Relaxed point defects in C2N2S (Cmce)

Each is one defect in a periodic cell, named by the atoms that it adds and removes. Nearby atoms may have rearranged, and its site needn't be the most stable one. Unless it was free, the lattice is the bulk crystal's, which may come from another functional.

One N vacancy (C32N31S16, charge +1), loosely relaxed in r2SCAN+rVV10:
79
Lattice="8.8926 -6.9935 0 8.8926 6.9935 0 0 0 12.3304" pbc="T T T"
N 6.234 -2.973 1.429
C 10.478 -4.185 1.535
N 11.309 -3.207 1.539
C 12.202 -2.421 1.541
C 14.706 -2.241 1.49
C 5.416 -2.149 1.493
S 13.308 -1.255 1.522
N 10.962 0.26 1.52
N 6.594 0.514 1.469
N 16.341 0.723 1.523
C 10.096 1.038 1.525
C 7.563 1.158 1.494
S 8.886 2.217 1.537
N 6.768 4.092 1.474
N 10.946 4.108 1.535
C 8.138 -5.334 1.562
S 8.856 -3.812 1.615
C 2.927 -2.12 1.572
S 4.196 -0.999 1.613
N 2.299 0.676 4.341
N 11.071 -2.747 4.472
C 3.202 1.399 4.475
N 6.811 -2.859 4.616
C 7.682 -2.088 4.647
C 10.169 -2.017 4.58
N 15.444 0.623 4.57
C 14.565 1.385 4.601
S 4.459 2.525 4.64
S 13.342 2.554 4.644
S 8.876 6.013 4.586
S 8.898 -0.91 4.684
N 6.608 0.652 4.718
N 11.171 0.703 4.696
C 5.711 1.39 4.684
C 12.071 1.439 4.682
N 6.722 4.148 4.718
C 7.629 4.876 4.68
C 10.134 4.885 4.696
N 11.048 4.169 4.755
C 7.628 -4.866 7.647
N 6.731 -4.127 7.609
N 11.028 -4.121 7.619
N 2.302 -0.603 7.646
N 6.597 -0.638 7.609
N 11.179 -0.64 7.618
N 6.732 2.866 7.642
S 8.881 -6.002 7.707
C 10.13 -4.86 7.652
S 4.434 -2.498 7.72
S 13.34 -2.5 7.722
C 5.692 -1.367 7.651
C 12.086 -1.366 7.662
C 14.589 -1.361 7.689
C 3.193 -1.35 7.679
N 15.486 -0.621 7.663
S 8.887 1 7.74
C 7.636 2.137 7.686
C 10.135 2.141 7.713
N 11.037 2.876 7.69
S 8.872 -2.545 10.597
C 7.625 -1.412 10.707
C 10.131 -1.425 10.732
S 4.444 0.932 10.715
N 6.731 -0.674 10.794
S 13.34 0.95 10.801
C 5.695 2.072 10.795
C 14.604 2.075 10.832
S 8.885 4.466 10.818
N 6.62 -4.192 10.853
N 11.053 -0.728 10.86
C 3.204 2.078 10.862
C 12.101 2.103 10.875
N 6.586 2.815 10.866
N 11.201 2.837 10.931
C 7.612 5.578 10.907
C 10.11 5.628 10.946
N 11.208 -4.177 11.002
N 15.581 -0.713 10.983
N 2.103 -0.618 11.046

One N vacancy (C32N31S16, charge -1), loosely relaxed in r2SCAN+rVV10:
79
Lattice="8.8926 -6.9935 0 8.8926 6.9935 0 0 0 12.3304" pbc="T T T"
S 9.983 -5.299 1.395
N 6.553 -2.57 1.429
N 11.028 -2.614 1.445
N 6.427 4.128 1.442
C 3.017 -2.088 1.536
C 5.546 -1.992 1.519
C 12.006 -1.987 1.515
C 14.499 -2.042 1.497
N 10.87 0.706 1.476
N 6.53 0.807 1.48
C 9.968 1.439 1.509
C 7.466 1.497 1.511
N 11.103 4.069 1.462
S 4.218 -0.91 1.638
S 13.299 -0.859 1.589
C 2.041 0.538 1.616
N 15.312 0.46 1.577
C 16.245 1.17 1.63
S 8.743 2.605 1.55
S 8.912 -1.004 4.5
S 13.356 2.505 4.487
S 8.9 6.056 4.479
C 7.655 -2.127 4.608
C 10.157 -2.138 4.61
C 5.742 1.411 4.647
C 12.103 1.378 4.603
S 4.482 2.532 4.556
C 7.649 4.926 4.59
C 10.14 4.914 4.607
N 11.06 -2.864 4.704
N 6.744 -2.842 4.7
N 2.35 0.647 4.746
N 11.202 0.648 4.682
N 6.645 0.681 4.717
C 3.241 1.39 4.674
C 14.6 1.383 4.687
N 6.761 4.18 4.671
N 11.033 4.174 4.698
N 15.489 0.652 4.839
N 6.74 -4.172 7.623
N 11.035 -4.178 7.619
N 2.29 -0.687 7.649
N 6.586 -0.678 7.641
N 11.181 -0.677 7.633
N 15.49 -0.689 7.639
C 7.635 2.079 7.638
C 10.139 2.078 7.647
N 6.735 2.813 7.605
N 11.037 2.815 7.62
S 8.884 -6.05 7.692
C 7.635 -4.911 7.655
C 10.135 -4.914 7.651
S 4.442 -2.559 7.688
S 13.33 -2.549 7.704
C 3.189 -1.424 7.667
C 5.692 -1.421 7.663
C 12.079 -1.414 7.666
C 14.587 -1.419 7.666
S 8.886 0.943 7.685
N 6.589 -4.057 10.832
N 11.282 -4.061 10.787
N 15.638 -0.588 10.779
S 4.508 1.024 10.816
C 5.775 2.142 10.813
C 3.278 2.183 10.797
N 6.672 2.882 10.807
N 11.196 2.915 10.839
S 8.918 4.557 10.833
C 7.659 5.687 10.811
C 7.664 -1.363 10.939
C 10.167 -1.362 10.931
N 2.168 -0.555 10.876
N 6.791 -0.597 10.869
N 11.049 -0.606 10.865
S 13.349 1.045 10.888
C 12.095 2.178 10.863
C 14.594 2.185 10.867
C 10.159 5.703 10.861
S 8.915 -2.495 11.014

One interstitial N atom (C32N33S16, charge +1), loosely relaxed in r2SCAN+rVV10:
81
Lattice="8.8926 -6.9935 0 8.8926 6.9935 0 0 0 12.3304" pbc="T T T"
S 9.058 -4.275 1.332
N 11.045 -2.41 1.318
C 8.011 -5.628 1.426
C 10.449 -5.153 1.441
N 6.679 -3.038 1.372
C 12.021 -1.786 1.407
N 6.825 0.446 1.443
N 11.181 0.845 1.415
N 2.897 1.814 1.422
C 5.787 -2.301 1.469
C 14.501 -2.16 1.508
S 13.423 -0.855 1.528
N 16.12 0.508 1.467
C 7.677 1.236 1.505
C 10.196 1.455 1.498
N 6.413 3.991 1.503
C 3.248 -2.251 1.649
S 4.55 -1.175 1.628
N 2.243 0.676 1.584
S 8.841 2.455 1.615
N 11.153 4.13 1.655
N 2.228 0.513 4.367
N 10.853 -3.041 4.49
N 15.384 0.597 4.544
C 3.114 1.26 4.51
N 6.589 -2.865 4.6
C 7.512 -2.156 4.61
C 10.003 -2.248 4.555
S 8.801 -1.058 4.622
N 11.106 0.512 4.648
N 6.525 0.633 4.646
C 5.607 1.345 4.618
C 14.482 1.33 4.59
S 4.317 2.443 4.607
S 8.74 5.902 4.586
C 11.981 1.278 4.654
S 13.208 2.443 4.657
N 6.538 4.098 4.737
C 9.963 4.743 4.722
C 7.456 4.81 4.684
N 10.87 4.02 4.808
N 6.72 -4.175 7.538
C 7.617 -4.91 7.612
N 11.029 -4.197 7.611
C 5.668 -1.412 7.631
C 12.064 -1.438 7.621
C 14.571 -1.404 7.65
N 6.563 -0.672 7.567
N 11.15 -0.721 7.571
N 15.463 -0.657 7.632
N 6.736 2.817 7.641
S 8.861 -6.048 7.74
C 10.12 -4.92 7.667
S 4.426 -2.557 7.718
S 13.333 -2.554 7.68
S 8.876 0.93 7.668
C 7.636 2.08 7.653
C 10.139 2.055 7.727
C 3.179 -1.419 7.845
N 11.045 2.785 7.758
N 2.291 -0.67 7.929
S 8.974 -2.41 10.604
C 7.612 -1.418 10.711
C 10.108 -1.156 10.686
N 10.936 -0.341 10.734
S 4.522 1.028 10.706
S 13.325 1.144 10.684
N 6.808 -4.274 10.834
N 6.656 -0.761 10.786
C 5.88 2.029 10.802
C 14.711 2.111 10.769
C 3.37 2.265 10.789
C 12.228 2.425 10.83
N 11.382 -3.971 10.878
N 15.482 -0.769 10.887
N 6.822 2.707 10.86
N 11.423 3.259 10.933
S 8.948 4.607 10.934
C 7.563 5.589 10.913
C 9.984 5.895 11.263
N 1.839 -0.244 11.529

One interstitial N atom (C32N33S16, charge -1), loosely relaxed in r2SCAN+rVV10:
81
Lattice="8.8926 -6.9935 0 8.8926 6.9935 0 0 0 12.3304" pbc="T T T"
N 6.393 -2.958 1.174
C 5.542 -2.185 1.347
N 6.683 0.61 1.37
N 15.583 0.623 1.435
N 6.494 4.116 1.447
C 7.577 -5.62 1.485
C 10.061 -5.571 1.529
N 11.105 -2.836 1.466
C 3.061 -2.064 1.528
C 12.001 -2.1 1.546
C 14.496 -2.133 1.524
N 2.074 0.693 1.499
N 11.059 0.748 1.546
C 7.588 1.332 1.48
N 11.026 4.23 1.486
S 8.796 -4.452 1.579
S 4.367 -0.994 1.572
S 13.265 -0.98 1.631
C 10.114 1.424 1.581
S 8.808 2.494 1.614
N 8.218 -1.821 3.335
C 7.248 -2.311 4.028
S 9.339 -0.917 4.206
N 6.303 -2.781 4.565
C 10.504 -2.079 4.556
N 6.793 0.795 4.617
C 5.842 1.466 4.597
S 4.548 2.564 4.591
S 13.485 2.555 4.649
C 7.711 5.017 4.63
S 9.009 6.099 4.594
N 2.467 0.618 4.697
N 15.714 0.777 4.697
C 3.338 1.388 4.655
C 14.818 1.521 4.674
N 11.042 4.1 4.72
N 6.803 4.291 4.662
C 10.192 4.893 4.664
N 11.287 -2.924 4.766
C 12.375 1.268 4.885
N 11.526 0.509 5.125
C 5.646 -1.355 7.549
C 7.637 -4.836 7.621
N 6.74 -4.099 7.587
S 4.42 -2.517 7.588
C 3.146 -1.409 7.621
N 2.234 -0.688 7.647
N 6.529 -0.599 7.557
N 15.443 -0.627 7.627
S 8.873 0.925 7.56
C 7.644 2.085 7.552
C 10.129 2.057 7.634
N 6.765 2.846 7.568
S 8.863 -5.999 7.686
C 10.148 -4.9 7.71
N 11.074 -4.199 7.738
S 13.332 -2.546 7.7
C 14.557 -1.38 7.656
N 11.014 2.809 7.687
C 12.058 -1.441 7.812
N 11.152 -0.719 7.905
N 6.637 -4.222 10.698
N 6.734 -0.677 10.749
C 14.619 2.051 10.738
S 8.902 -2.53 10.774
C 7.638 -1.408 10.759
N 15.634 -0.705 10.847
S 13.347 0.94 10.802
S 4.459 0.963 10.757
C 3.222 2.112 10.848
C 5.721 2.087 10.789
N 6.627 2.816 10.821
S 8.917 4.444 10.791
C 7.651 5.565 10.823
C 10.151 5.599 10.838
N 11.218 -4.144 10.906
C 10.131 -1.378 10.925
N 2.148 -0.647 10.867
C 12.124 2.104 10.856
N 11.24 2.858 10.9
N 11.022 -0.638 11.031

One interstitial C atom (C33N32S16, charge +2), loosely relaxed in r2SCAN+rVV10:
81
Lattice="8.8926 -6.9935 0 8.8926 6.9935 0 0 0 12.3304" pbc="T T T"
C 6.81 -3.482 0.003
N 6.115 -2.52 0.524
C 5.604 -1.582 1.031
N 2.311 0.933 1.17
N 6.909 0.612 1.261
N 11.255 4.555 1.346
C 3.198 -1.629 1.377
C 7.775 1.37 1.417
S 4.475 -0.491 1.491
N 6.59 4.013 1.516
C 10.28 -5.47 1.55
N 11.145 -2.779 1.63
C 14.602 -2.23 1.63
S 8.961 2.557 1.634
C 12.088 -2.101 1.683
N 11.207 0.792 1.668
C 10.263 1.472 1.656
S 13.404 -1.042 1.783
N 15.79 0.56 1.824
C 7.806 -5.723 1.984
S 9.01 -4.551 2.174
N 6.85 -2.717 3.597
C 7.672 -1.99 3.998
N 2.311 0.652 4.43
N 6.548 0.709 4.406
N 10.936 4.094 4.42
S 8.842 -0.894 4.513
C 3.187 1.413 4.525
C 5.664 1.459 4.51
S 13.283 2.531 4.501
C 10.065 4.858 4.533
C 10.071 -2.054 4.644
S 4.406 2.582 4.632
C 7.573 4.95 4.737
S 8.868 6.039 4.684
N 10.954 -2.802 4.755
C 12.051 1.419 4.825
C 14.568 1.471 4.814
N 6.648 4.246 4.763
N 11.158 0.697 5.005
N 15.509 0.816 5.013
N 6.607 -0.815 7.348
N 2.252 -0.708 7.319
C 5.667 -1.476 7.531
C 3.145 -1.431 7.499
N 10.945 -4.203 7.577
S 8.856 0.955 7.639
C 7.561 2.043 7.588
N 6.634 2.745 7.562
C 10.063 -4.953 7.688
S 13.285 -2.587 7.694
S 8.829 -6.109 7.818
S 4.379 -2.539 7.821
C 14.542 -1.465 7.83
C 12.065 -1.42 7.797
C 10.056 2.134 7.793
N 11.188 -0.66 7.888
N 15.426 -0.715 7.946
N 10.927 2.898 7.908
C 7.668 -5.009 8.346
N 6.855 -4.279 8.758
S 9.05 -2.447 10.152
C 7.849 -1.276 10.356
N 6.943 -0.565 10.528
S 4.571 1.058 10.546
C 3.254 2.112 10.645
N 11.201 -4.206 10.697
N 2.372 -0.776 10.656
C 5.767 2.247 10.695
S 9.007 4.466 10.671
C 10.316 5.543 10.66
C 10.321 -1.526 10.769
S 13.405 0.5 10.83
N 6.644 3.002 10.805
C 7.828 5.651 10.91
C 12.125 1.634 10.95
N 11.292 2.445 10.986
N 15.856 -0.585 11.083
N 11.242 -0.932 11.151
C 14.527 1.594 11.3
N 6.131 -4.46 11.819

One interstitial C atom (C33N32S16, charge +1, atomic moments summing to 0.6 μB), loosely relaxed in r2SCAN+rVV10:
81
Lattice="8.8926 -6.9935 0 8.8926 6.9935 0 0 0 12.3304" pbc="T T T"
N 6.018 -2.569 0.609
C 5.521 -1.669 1.179
N 6.93 0.678 1.39
N 2.313 1.047 1.36
C 3.132 -1.595 1.542
C 7.804 1.441 1.472
N 6.654 4.162 1.476
N 11.163 4.619 1.473
C 10.3 -5.271 1.627
N 11.227 -2.617 1.617
C 14.672 -2.076 1.602
N 11.254 0.876 1.627
C 10.306 1.55 1.616
S 9.001 2.626 1.596
C 12.173 -1.943 1.667
S 4.443 -0.511 1.669
S 13.485 -0.882 1.772
N 15.857 0.715 1.821
C 7.835 -5.512 1.922
S 9.004 -4.296 2.053
N 6.738 -2.774 4.101
C 7.616 -2.034 4.309
S 13.271 2.546 4.547
S 8.856 -0.909 4.582
N 2.284 0.647 4.558
N 6.564 0.719 4.551
C 3.172 1.398 4.596
C 5.658 1.448 4.587
S 4.393 2.571 4.632
N 10.931 4.097 4.577
C 10.054 4.86 4.608
C 10.088 -2.065 4.682
N 6.624 4.244 4.74
C 7.55 4.948 4.71
S 8.842 6.037 4.659
N 10.974 -2.814 4.756
C 12.041 1.41 4.779
C 14.544 1.46 4.796
N 11.153 0.671 4.903
N 15.468 0.775 4.963
N 6.572 -0.775 7.402
N 2.249 -0.686 7.415
C 3.138 -1.423 7.544
N 10.965 -4.196 7.584
C 5.649 -1.465 7.554
C 7.544 2.043 7.613
N 6.615 2.743 7.58
C 10.079 -4.946 7.654
S 13.27 -2.583 7.693
C 14.538 -1.463 7.749
C 12.046 -1.414 7.719
N 11.157 -0.664 7.747
S 8.835 0.955 7.664
C 10.05 2.129 7.712
N 10.931 2.888 7.744
S 8.842 -6.096 7.752
S 4.373 -2.551 7.783
N 15.443 -0.734 7.793
C 7.607 -4.972 8.041
N 6.731 -4.23 8.258
S 9.048 -2.678 10.342
C 7.89 -1.453 10.444
N 7.034 -0.668 10.528
S 4.647 0.907 10.563
N 11.257 -4.386 10.723
C 10.383 -1.731 10.698
N 2.428 -0.878 10.697
S 13.387 0.516 10.658
C 3.319 1.947 10.669
C 5.824 2.111 10.721
S 9.05 4.387 10.71
C 10.367 5.448 10.7
C 12.064 1.586 10.782
N 6.693 2.875 10.837
N 11.304 -1.065 10.931
N 11.198 2.36 10.85
C 7.867 5.584 10.854
N 15.896 -0.637 10.95
C 14.45 1.687 11.145
N 6.036 -4.392 11.707
C 6.722 -3.466 12.311

N in place of one S atom (C32N33S15, charge -1), loosely relaxed in r2SCAN+rVV10:
80
Lattice="8.8926 -6.9935 0 8.8926 6.9935 0 0 0 12.3304" pbc="T T T"
N 6.595 -2.823 1.432
N 11.195 -2.822 1.428
C 7.643 -5.585 1.5
C 10.147 -5.586 1.504
S 8.895 -4.451 1.528
C 3.195 -2.091 1.503
C 5.695 -2.089 1.473
C 12.094 -2.087 1.468
C 14.593 -2.089 1.5
S 4.445 -0.952 1.533
S 13.344 -0.949 1.526
N 2.153 0.671 1.48
N 6.747 0.672 1.463
N 11.04 0.67 1.452
N 15.637 0.671 1.473
C 7.644 1.411 1.491
C 10.143 1.409 1.484
S 8.895 2.549 1.532
N 6.595 4.164 1.478
N 11.192 4.162 1.479
N 6.745 -2.863 4.597
N 11.062 -2.849 4.582
C 7.651 -2.134 4.613
C 10.152 -2.125 4.605
S 8.898 -0.991 4.628
N 2.319 0.635 4.715
N 6.611 0.638 4.701
N 15.465 0.616 4.698
N 11.172 0.65 4.683
C 3.211 1.38 4.721
C 5.712 1.376 4.706
C 12.076 1.382 4.693
C 14.577 1.366 4.712
S 4.463 2.514 4.696
S 13.334 2.51 4.695
N 6.77 4.152 4.737
N 11.038 4.166 4.735
C 7.648 4.911 4.825
C 10.157 4.92 4.824
S 8.898 6.042 4.939
C 7.712 -4.627 7.641
C 9.997 -4.559 7.649
N 6.596 -4.257 7.579
N 11.086 -4.114 7.599
N 6.689 -0.805 7.621
N 11.15 -0.697 7.612
N 6.699 2.7 7.646
N 8.872 -5.183 7.729
S 4.54 -2.677 7.75
S 13.231 -2.642 7.749
C 5.828 -1.586 7.674
C 11.983 -1.508 7.667
C 14.477 -1.475 7.713
C 3.351 -1.45 7.722
N 15.397 -0.763 7.669
N 2.459 -0.701 7.68
S 8.892 0.876 7.714
C 7.625 1.997 7.678
C 10.119 2.041 7.679
N 11.027 2.768 7.651
S 8.894 -2.548 10.682
S 4.44 0.973 10.672
S 13.351 0.979 10.66
S 8.892 4.492 10.672
C 7.649 -1.41 10.786
C 10.146 -1.414 10.776
N 11.038 -0.672 10.845
C 3.184 2.098 10.78
C 5.688 2.107 10.78
C 12.099 2.107 10.776
C 14.604 2.105 10.771
C 7.639 5.616 10.788
C 10.148 5.614 10.787
N 6.605 -4.151 10.867
N 11.182 -4.161 10.877
N 2.162 -0.66 10.886
N 6.757 -0.667 10.861
N 15.625 -0.658 10.887
N 6.59 2.836 10.857
N 11.195 2.833 10.86

N in place of one C atom (C31N33S16, charge +1), loosely relaxed in r2SCAN+rVV10:
80
Lattice="8.8926 -6.9935 0 8.8926 6.9935 0 0 0 12.3304" pbc="T T T"
N 10.978 -2.84 1.436
N 10.063 -5.765 1.493
C 7.17 -5.272 1.522
S 8.098 -3.868 1.517
N 6.816 -2.828 1.452
C 14.492 -2.33 1.518
C 3.523 -2.187 1.481
C 11.951 -2.203 1.477
C 5.98 -2.022 1.472
S 13.275 -1.156 1.539
S 4.692 -0.951 1.48
N 6.947 0.423 1.457
N 2.095 0.616 1.463
N 11.115 0.637 1.463
N 15.438 0.739 1.515
C 7.752 1.261 1.499
C 10.202 1.355 1.503
N 6.501 3.928 1.504
N 11.507 4.079 1.484
S 8.93 2.47 1.56
N 6.753 -2.818 4.518
N 2.382 0.598 4.539
C 7.659 -2.093 4.62
N 6.628 0.661 4.629
C 3.254 1.366 4.61
N 11.055 4.111 4.648
C 10.157 4.85 4.648
S 8.916 6.001 4.647
N 11.049 -2.878 4.707
C 10.161 -2.127 4.704
S 8.925 -0.969 4.704
N 11.187 0.618 4.723
N 15.518 0.639 4.725
C 5.735 1.406 4.655
C 12.089 1.351 4.709
C 14.6 1.353 4.718
S 4.477 2.538 4.691
S 13.343 2.485 4.686
N 6.751 4.146 4.736
C 7.655 4.876 4.699
N 6.739 -4.112 7.64
N 11.029 -4.134 7.615
N 6.593 -0.629 7.623
N 11.179 -0.636 7.63
N 6.733 2.868 7.637
S 8.875 -6.003 7.727
C 7.631 -4.857 7.676
C 10.127 -4.867 7.656
S 4.435 -2.494 7.726
S 13.331 -2.508 7.726
C 3.187 -1.352 7.701
C 5.687 -1.357 7.667
C 12.082 -1.369 7.671
C 14.577 -1.362 7.71
N 2.288 -0.614 7.685
N 15.473 -0.62 7.698
S 8.894 1.007 7.72
C 7.639 2.139 7.671
C 10.144 2.145 7.68
N 11.042 2.883 7.651
S 8.92 -2.515 10.594
C 7.678 -1.379 10.744
C 10.175 -1.395 10.739
S 4.463 0.984 10.712
N 11.186 -4.159 10.8
N 11.069 -0.658 10.833
S 13.323 0.974 10.76
C 3.201 2.108 10.764
C 5.714 2.12 10.776
C 12.048 2.084 10.832
N 6.615 2.853 10.83
S 8.889 4.49 10.758
N 6.764 -0.671 10.877
N 15.668 -0.594 10.936
C 14.534 2.15 10.868
N 11.148 2.818 10.896
C 7.662 5.65 10.864
C 10.158 5.597 10.91
N 6.509 -4.074 10.976
N 2.178 -0.686 11.039

S in place of one N atom (C32N31S17, charge +1), loosely relaxed in r2SCAN+rVV10:
80
Lattice="8.8926 -6.9935 0 8.8926 6.9935 0 0 0 12.3304" pbc="T T T"
S 2.13 0.689 0.977
C 9.951 -5.321 1.325
N 6.63 -2.721 1.313
N 11.144 -2.852 1.414
N 15.58 0.818 1.412
C 7.544 -5.39 1.461
C 12.039 -2.112 1.467
C 14.538 -2.11 1.531
S 13.284 -0.973 1.542
N 10.993 0.618 1.508
N 6.567 4.173 1.519
S 8.761 -4.206 1.574
C 5.751 -2.038 1.633
N 6.685 0.68 1.632
C 7.596 1.404 1.618
C 10.098 1.359 1.565
S 8.868 2.518 1.63
N 11.232 4.167 1.663
C 3.274 -2.173 1.892
S 4.517 -1.079 2.24
N 2.429 0.574 4.243
C 3.277 1.351 4.442
N 6.778 -2.86 4.586
N 11.056 -2.899 4.584
C 7.677 -2.121 4.637
C 10.175 -2.14 4.627
N 15.541 0.627 4.604
C 14.633 1.353 4.637
S 8.922 5.974 4.608
S 8.935 -0.989 4.688
N 11.222 0.604 4.728
C 12.121 1.342 4.714
C 5.746 1.393 4.727
S 4.484 2.519 4.66
S 13.372 2.477 4.691
C 10.157 4.83 4.742
C 7.65 4.869 4.731
N 6.638 0.649 4.774
N 6.744 4.145 4.799
N 11.066 4.109 4.83
N 11.023 -4.139 7.491
C 7.61 -4.859 7.624
C 10.116 -4.863 7.574
N 6.712 -4.122 7.577
N 11.152 -0.647 7.634
S 8.863 -5.991 7.699
S 4.427 -2.502 7.722
S 13.321 -2.499 7.689
C 5.688 -1.374 7.679
C 12.058 -1.375 7.656
C 14.565 -1.354 7.684
C 3.191 -1.349 7.681
N 2.301 -0.599 7.656
N 6.592 -0.642 7.657
N 15.458 -0.608 7.675
S 8.881 0.988 7.739
C 7.633 2.131 7.71
C 10.13 2.13 7.736
N 6.731 2.865 7.687
N 11.026 2.872 7.735
N 11.253 -4.139 10.629
S 8.892 -2.499 10.65
S 4.472 0.931 10.62
C 3.256 2.113 10.596
S 13.342 0.962 10.746
N 6.626 -4.188 10.821
C 7.622 -1.396 10.806
C 10.131 -1.355 10.774
C 5.742 2.03 10.797
C 14.605 2.086 10.783
S 8.868 4.345 10.751
C 7.636 5.507 10.831
C 10.112 5.485 10.816
N 2.1 -0.75 10.904
N 6.711 -0.681 10.902
N 15.652 -0.725 10.901
N 11.035 -0.629 10.859
C 12.104 2.105 10.868
N 6.632 2.768 10.903
N 11.207 2.839 10.955

C in place of one N atom (C33N31S16, charge -1), loosely relaxed in r2SCAN+rVV10:
80
Lattice="8.8926 -6.9935 0 8.8926 6.9935 0 0 0 12.3304" pbc="T T T"
N 15.798 0.531 1.446
N 6.685 4.198 1.44
C 7.812 -5.734 1.501
N 6.707 -3.062 1.538
N 11.362 -2.845 1.487
C 2.924 -2.063 1.535
C 12.231 -2.072 1.515
C 14.704 -2.03 1.486
S 13.452 -0.898 1.55
N 11.022 0.577 1.462
N 6.6 0.796 1.461
C 10.126 1.318 1.491
C 7.59 1.407 1.495
S 8.9 2.481 1.534
N 11.119 3.998 1.473
C 10.346 -5.84 1.583
S 9.115 -4.673 1.586
C 5.688 -2.479 1.592
S 3.784 -0.625 1.623
C 2.384 0.369 1.593
S 13.358 2.595 4.422
S 8.907 -0.97 4.479
C 10.17 -2.081 4.607
C 12.121 1.452 4.567
C 14.601 1.459 4.553
S 4.456 2.535 4.555
C 7.639 4.943 4.613
C 10.127 4.94 4.649
S 8.885 6.084 4.556
N 11.079 -2.799 4.701
C 7.668 -2.1 4.664
N 6.621 0.689 4.73
N 11.228 0.712 4.658
N 15.484 0.709 4.653
C 3.201 1.416 4.707
C 5.708 1.404 4.654
N 6.746 4.2 4.659
N 11.023 4.203 4.717
N 6.777 -2.831 4.809
N 2.292 0.7 4.81
N 6.738 -4.194 7.628
C 14.588 -1.419 7.64
N 2.297 -0.703 7.646
N 6.584 -0.686 7.637
N 11.187 -0.682 7.627
N 15.491 -0.689 7.595
C 7.641 2.071 7.644
C 10.134 2.065 7.64
N 6.746 2.813 7.613
N 11.034 2.799 7.609
S 8.897 -6.054 7.714
C 7.643 -4.923 7.663
C 10.145 -4.915 7.683
N 11.043 -4.178 7.656
S 4.448 -2.576 7.68
S 13.336 -2.553 7.705
C 3.197 -1.439 7.663
C 5.692 -1.431 7.656
C 12.087 -1.416 7.66
S 8.884 0.927 7.686
N 6.586 -4.105 10.792
N 2.089 -0.581 10.834
N 6.717 -0.577 10.842
N 15.573 -0.632 10.803
S 4.424 1.009 10.845
S 13.301 1.051 10.837
C 5.677 2.142 10.845
C 12.051 2.186 10.83
C 14.566 2.171 10.818
N 6.568 2.89 10.833
N 11.144 2.914 10.811
S 8.853 4.513 10.814
C 7.59 5.637 10.809
C 10.093 5.663 10.826
N 11.186 -4.085 10.872
C 7.594 -1.335 10.926
C 10.1 -1.337 10.918
N 11 -0.6 10.859
C 3.181 2.157 10.866
S 8.846 -2.469 11.008
